Relaxed structures from a DFT study of CNH2 adsorbed on Si-terminated tetragonal MoSi2(112)

They can include metastable forms and reference structures, such as a clean host or a free molecule. Learned potentials proposed many of the starting structures, and made any amorphous part.

A slab (CH2Mo24NSi60), relaxed in rev-vdW-DF2 with the first 48 atoms held:
88
Lattice="12.8556 0 0 -3.222 9.6417 0 0 0 25" pbc="T T F"
Si 3.178 3.18 6
Si 9.606 3.18 6
Si -0.039 6.394 6
Si 6.389 6.394 6
Si 3.172 9.608 6
Si 9.6 9.608 6
Si 5.609 2.397 6.673
Si 12.036 2.397 6.673
Si 2.392 5.611 6.673
Si 8.82 5.611 6.673
Si -0.825 8.825 6.673
Si 5.603 8.825 6.673
Mo 1.581 1.583 7.321
Mo 8.009 1.583 7.321
Mo 4.793 4.797 7.321
Mo 11.22 4.797 7.321
Mo 1.576 8.011 7.321
Mo 8.004 8.011 7.321
Si 3.982 0.769 7.968
Si 10.41 0.769 7.968
Si 0.765 3.983 7.968
Si 7.193 3.983 7.968
Si 3.977 7.197 7.968
Si 10.404 7.197 7.968
Si 3.196 3.199 8.641
Si 9.624 3.199 8.641
Si -0.02 6.413 8.641
Si 6.407 6.413 8.641
Si 3.191 9.627 8.641
Si 9.619 9.627 8.641
Mo 5.597 2.385 9.289
Mo 12.024 2.385 9.289
Mo 2.38 5.599 9.289
Mo 8.808 5.599 9.289
Mo -0.836 8.813 9.289
Mo 5.591 8.813 9.289
Si 1.57 1.571 9.937
Si 7.997 1.571 9.937
Si 4.781 4.785 9.937
Si 11.209 4.785 9.937
Si 1.564 7.999 9.937
Si 7.992 7.999 9.937
Si 4 0.787 10.609
Si 10.428 0.787 10.609
Si 0.784 4.001 10.609
Si 7.212 4.001 10.609
Si 3.995 7.215 10.609
Si 10.423 7.215 10.609
Mo 3.205 3.198 11.314
Mo 9.614 3.185 11.256
Mo -0.034 6.405 11.257
Mo 6.395 6.404 11.267
Mo 3.19 9.617 11.282
Mo 9.609 9.622 11.265
Si 8.824 5.617 11.845
Si -0.829 8.825 11.848
Si 5.602 2.397 11.908
Si 12.039 2.393 11.857
Si 2.387 5.62 11.861
Si 5.608 8.815 11.852
Si 8.043 1.583 12.638
Si 1.556 1.576 12.728
Si 4.827 4.833 12.673
Si 11.193 4.793 12.728
Si 1.556 8.027 12.696
Si 7.998 8.008 12.734
Mo 4.014 0.787 13.174
Mo 10.445 0.811 13.175
Mo 0.781 4.035 13.168
Mo 7.247 4.02 13.159
Mo 4.005 7.237 13.177
Mo 10.438 7.231 13.168
Si 3.059 3.299 13.84
Si -0.073 6.442 13.842
Si 12.807 0.007 13.866
Si 9.585 3.196 13.855
Si 6.39 6.402 13.87
Si 3.172 9.611 13.887
Si 8.82 5.698 14.329
Si -0.886 8.94 14.331
Si 5.653 8.869 14.334
Si 5.88 2.314 14.403
Si 11.962 2.576 14.359
Si 2.24 5.87 14.358
C 4.122 2.397 15.043
N 3.741 2.164 16.351
H 2.755 1.994 16.54
H 4.368 1.618 16.938

A slab (CH2Mo24NSi60), relaxed in rev-vdW-DF2 with the first 48 atoms held:
88
Lattice="12.8556 0 0 -3.222 9.6417 0 0 0 25" pbc="T T F"
Si 3.178 3.18 6
Si 9.606 3.18 6
Si -0.039 6.394 6
Si 6.389 6.394 6
Si 3.172 9.608 6
Si 9.6 9.608 6
Si 5.609 2.397 6.673
Si 12.036 2.397 6.673
Si 2.392 5.611 6.673
Si 8.82 5.611 6.673
Si -0.825 8.825 6.673
Si 5.603 8.825 6.673
Mo 1.581 1.583 7.321
Mo 8.009 1.583 7.321
Mo 4.793 4.797 7.321
Mo 11.22 4.797 7.321
Mo 1.576 8.011 7.321
Mo 8.004 8.011 7.321
Si 3.982 0.769 7.968
Si 10.41 0.769 7.968
Si 0.765 3.983 7.968
Si 7.193 3.983 7.968
Si 3.977 7.197 7.968
Si 10.404 7.197 7.968
Si 3.196 3.199 8.641
Si 9.624 3.199 8.641
Si -0.02 6.413 8.641
Si 6.407 6.413 8.641
Si 3.191 9.627 8.641
Si 9.619 9.627 8.641
Mo 5.597 2.385 9.289
Mo 12.024 2.385 9.289
Mo 2.38 5.599 9.289
Mo 8.808 5.599 9.289
Mo -0.836 8.813 9.289
Mo 5.591 8.813 9.289
Si 1.57 1.571 9.937
Si 7.997 1.571 9.937
Si 4.781 4.785 9.937
Si 11.209 4.785 9.937
Si 1.564 7.999 9.937
Si 7.992 7.999 9.937
Si 4 0.787 10.609
Si 10.428 0.787 10.609
Si 0.784 4.001 10.609
Si 7.212 4.001 10.609
Si 3.995 7.215 10.609
Si 10.423 7.215 10.609
Mo 3.186 3.185 11.256
Mo 9.633 3.199 11.314
Mo -0.033 6.404 11.267
Mo 6.393 6.405 11.257
Mo 3.181 9.622 11.265
Mo 9.618 9.618 11.282
Si 2.396 5.617 11.845
Si 5.599 8.825 11.848
Si 5.611 2.393 11.857
Si 12.03 2.397 11.908
Si 8.815 5.621 11.861
Si -0.819 8.816 11.852
Si 1.615 1.583 12.638
Si 7.984 1.577 12.728
Si -1.601 4.833 12.673
Si 4.765 4.793 12.728
Si 1.57 8.008 12.733
Si 7.983 8.027 12.697
Mo 4.017 0.811 13.175
Mo 10.441 0.788 13.175
Mo 0.819 4.02 13.159
Mo 7.209 4.035 13.168
Mo 4.01 7.231 13.168
Mo 10.433 7.237 13.177
Si 9.487 3.301 13.838
Si 6.354 6.443 13.842
Si 6.379 0.007 13.865
Si 3.157 3.196 13.855
Si -0.038 6.402 13.87
Si 9.599 9.612 13.887
Si 2.391 5.699 14.329
Si -0.775 8.869 14.334
Si 5.54 8.942 14.331
Si -0.549 2.314 14.403
Si 5.533 2.577 14.359
Si 8.666 5.871 14.358
C 10.548 2.401 15.043
N 10.164 2.17 16.349
H 9.177 2.009 16.539
H 10.788 1.629 16.944

A slab (CH2Mo24NSi60), relaxed in rev-vdW-DF2 with the first 48 atoms held:
88
Lattice="12.8556 0 0 -3.222 9.6417 0 0 0 25" pbc="T T F"
Si 3.178 3.18 6
Si 9.606 3.18 6
Si -0.039 6.394 6
Si 6.389 6.394 6
Si 3.172 9.608 6
Si 9.6 9.608 6
Si 5.609 2.397 6.673
Si 12.036 2.397 6.673
Si 2.392 5.611 6.673
Si 8.82 5.611 6.673
Si -0.825 8.825 6.673
Si 5.603 8.825 6.673
Mo 1.581 1.583 7.321
Mo 8.009 1.583 7.321
Mo 4.793 4.797 7.321
Mo 11.22 4.797 7.321
Mo 1.576 8.011 7.321
Mo 8.004 8.011 7.321
Si 3.982 0.769 7.968
Si 10.41 0.769 7.968
Si 0.765 3.983 7.968
Si 7.193 3.983 7.968
Si 3.977 7.197 7.968
Si 10.404 7.197 7.968
Si 3.196 3.199 8.641
Si 9.624 3.199 8.641
Si -0.02 6.413 8.641
Si 6.407 6.413 8.641
Si 3.191 9.627 8.641
Si 9.619 9.627 8.641
Mo 5.597 2.385 9.289
Mo 12.024 2.385 9.289
Mo 2.38 5.599 9.289
Mo 8.808 5.599 9.289
Mo -0.836 8.813 9.289
Mo 5.591 8.813 9.289
Si 1.57 1.571 9.937
Si 7.997 1.571 9.937
Si 4.781 4.785 9.937
Si 11.209 4.785 9.937
Si 1.564 7.999 9.937
Si 7.992 7.999 9.937
Si 4 0.787 10.609
Si 10.428 0.787 10.609
Si 0.784 4.001 10.609
Si 7.212 4.001 10.609
Si 3.995 7.215 10.609
Si 10.423 7.215 10.609
Mo 3.186 3.185 11.256
Mo 9.633 3.199 11.314
Mo -0.033 6.404 11.267
Mo 6.393 6.405 11.257
Mo 3.181 9.622 11.265
Mo 9.618 9.617 11.282
Si 2.397 5.616 11.845
Si 5.599 8.825 11.848
Si 5.612 2.393 11.857
Si 12.029 2.397 11.908
Si 8.815 5.621 11.861
Si -0.819 8.815 11.852
Si 1.615 1.584 12.637
Si 7.983 1.577 12.728
Si -1.602 4.834 12.673
Si 4.764 4.794 12.728
Si 1.57 8.009 12.732
Si 7.982 8.027 12.697
Mo 4.017 0.811 13.176
Mo 10.441 0.788 13.175
Mo 0.819 4.02 13.159
Mo 7.209 4.035 13.167
Mo 4.01 7.231 13.168
Mo 10.433 7.238 13.177
Si 9.486 3.3 13.839
Si 6.353 6.444 13.842
Si 6.376 0.008 13.866
Si 3.153 3.198 13.856
Si -0.041 6.403 13.87
Si 9.599 9.613 13.887
Si 2.383 5.708 14.329
Si -0.78 8.875 14.334
Si 5.535 8.949 14.33
Si -0.55 2.316 14.403
Si 5.526 2.586 14.358
Si 8.665 5.873 14.357
C 10.547 2.403 15.044
N 10.165 2.176 16.352
H 9.178 2.013 16.543
H 10.789 1.637 16.948

A slab (CH2Mo24NSi60), relaxed in rev-vdW-DF2 with the first 48 atoms held:
88
Lattice="12.8556 0 0 -3.222 9.6417 0 0 0 25" pbc="T T F"
Si 3.178 3.18 6
Si 9.606 3.18 6
Si -0.039 6.394 6
Si 6.389 6.394 6
Si 3.172 9.608 6
Si 9.6 9.608 6
Si 5.609 2.397 6.673
Si 12.036 2.397 6.673
Si 2.392 5.611 6.673
Si 8.82 5.611 6.673
Si -0.825 8.825 6.673
Si 5.603 8.825 6.673
Mo 1.581 1.583 7.321
Mo 8.009 1.583 7.321
Mo 4.793 4.797 7.321
Mo 11.22 4.797 7.321
Mo 1.576 8.011 7.321
Mo 8.004 8.011 7.321
Si 3.982 0.769 7.968
Si 10.41 0.769 7.968
Si 0.765 3.983 7.968
Si 7.193 3.983 7.968
Si 3.977 7.197 7.968
Si 10.404 7.197 7.968
Si 3.196 3.199 8.641
Si 9.624 3.199 8.641
Si -0.02 6.413 8.641
Si 6.407 6.413 8.641
Si 3.191 9.627 8.641
Si 9.619 9.627 8.641
Mo 5.597 2.385 9.289
Mo 12.024 2.385 9.289
Mo 2.38 5.599 9.289
Mo 8.808 5.599 9.289
Mo -0.836 8.813 9.289
Mo 5.591 8.813 9.289
Si 1.57 1.571 9.937
Si 7.997 1.571 9.937
Si 4.781 4.785 9.937
Si 11.209 4.785 9.937
Si 1.564 7.999 9.937
Si 7.992 7.999 9.937
Si 4 0.787 10.609
Si 10.428 0.787 10.609
Si 0.784 4.001 10.609
Si 7.212 4.001 10.609
Si 3.995 7.215 10.609
Si 10.423 7.215 10.609
Mo 3.182 3.192 11.257
Mo 9.611 3.19 11.267
Mo -0.03 6.408 11.265
Mo 6.407 6.404 11.282
Mo 3.199 9.626 11.314
Mo 9.608 9.613 11.256
Si 12.04 2.403 11.845
Si 2.387 5.611 11.848
Si 5.604 2.407 11.861
Si 8.825 5.602 11.852
Si -0.822 8.821 11.857
Si 5.596 8.824 11.908
Si 8.037 8.011 12.638
Si 1.553 1.58 12.728
Si 8.043 1.619 12.674
Si 4.772 4.814 12.696
Si 11.215 4.795 12.733
Si 1.55 8.005 12.728
Mo 3.997 0.822 13.168
Mo 10.463 0.806 13.159
Mo 0.798 4.017 13.168
Mo 7.221 4.024 13.177
Mo -2.416 7.239 13.175
Mo 4.008 7.216 13.175
Si 6.275 0.088 13.839
Si 3.142 3.229 13.842
Si 9.605 3.188 13.87
Si -0.055 6.435 13.866
Si 6.388 6.399 13.887
Si 9.578 9.624 13.855
Si -0.822 2.487 14.329
Si 2.327 5.73 14.33
Si 8.868 5.657 14.334
Si 5.454 2.659 14.357
Si 5.873 8.743 14.404
Si -0.902 9.007 14.359
C 4.114 8.829 15.043
N 3.732 8.6 16.35
H 2.746 8.435 16.54
H 4.359 8.062 16.945

A slab (CH2Mo24NSi60), relaxed in rev-vdW-DF2 with the first 48 atoms held:
88
Lattice="12.8556 0 0 -3.222 9.6417 0 0 0 25" pbc="T T F"
Si 3.178 3.18 6
Si 9.606 3.18 6
Si -0.039 6.394 6
Si 6.389 6.394 6
Si 3.172 9.608 6
Si 9.6 9.608 6
Si 5.609 2.397 6.673
Si 12.036 2.397 6.673
Si 2.392 5.611 6.673
Si 8.82 5.611 6.673
Si -0.825 8.825 6.673
Si 5.603 8.825 6.673
Mo 1.581 1.583 7.321
Mo 8.009 1.583 7.321
Mo 4.793 4.797 7.321
Mo 11.22 4.797 7.321
Mo 1.576 8.011 7.321
Mo 8.004 8.011 7.321
Si 3.982 0.769 7.968
Si 10.41 0.769 7.968
Si 0.765 3.983 7.968
Si 7.193 3.983 7.968
Si 3.977 7.197 7.968
Si 10.404 7.197 7.968
Si 3.196 3.199 8.641
Si 9.624 3.199 8.641
Si -0.02 6.413 8.641
Si 6.407 6.413 8.641
Si 3.191 9.627 8.641
Si 9.619 9.627 8.641
Mo 5.597 2.385 9.289
Mo 12.024 2.385 9.289
Mo 2.38 5.599 9.289
Mo 8.808 5.599 9.289
Mo -0.836 8.813 9.289
Mo 5.591 8.813 9.289
Si 1.57 1.571 9.937
Si 7.997 1.571 9.937
Si 4.781 4.785 9.937
Si 11.209 4.785 9.937
Si 1.564 7.999 9.937
Si 7.992 7.999 9.937
Si 4 0.787 10.609
Si 10.428 0.787 10.609
Si 0.784 4.001 10.609
Si 7.212 4.001 10.609
Si 3.995 7.215 10.609
Si 10.423 7.215 10.609
Mo 3.189 3.193 11.268
Mo 9.607 3.196 11.259
Mo -0.019 6.405 11.255
Mo 6.399 6.41 11.291
Mo 3.184 9.622 11.293
Mo 9.612 9.611 11.268
Si 12.041 2.398 11.845
Si 5.591 2.411 11.863
Si 2.397 5.599 11.898
Si 8.827 5.616 11.86
Si -0.806 8.812 11.852
Si 5.6 8.814 11.9
Si 8.004 1.622 12.609
Si 1.58 1.584 12.715
Si 11.22 4.787 12.676
Si 8.02 8.041 12.701
Si 4.785 4.815 12.751
Si 1.58 8.013 12.759
Mo 10.442 0.832 13.147
Mo 0.777 4.001 13.131
Mo 4.033 0.807 13.189
Mo 7.241 4.007 13.173
Mo -2.401 7.233 13.158
Mo 4.011 7.232 13.254
Si -0.104 6.423 13.838
Si 9.613 3.163 13.856
Si 3.162 3.259 13.863
Si 6.655 6.34 13.866
Si 3.166 9.619 13.897
Si 9.568 9.633 13.862
Si -0.782 2.477 14.336
Si -0.924 9.034 14.34
Si 5.57 2.525 14.358
Si 9.071 5.504 14.369
Si 2.121 5.736 14.447
Si 5.53 9.24 14.466
C 5.565 7.424 14.9
N 4.459 6.891 15.556
H 4.465 5.903 15.827
H 3.924 7.483 16.197
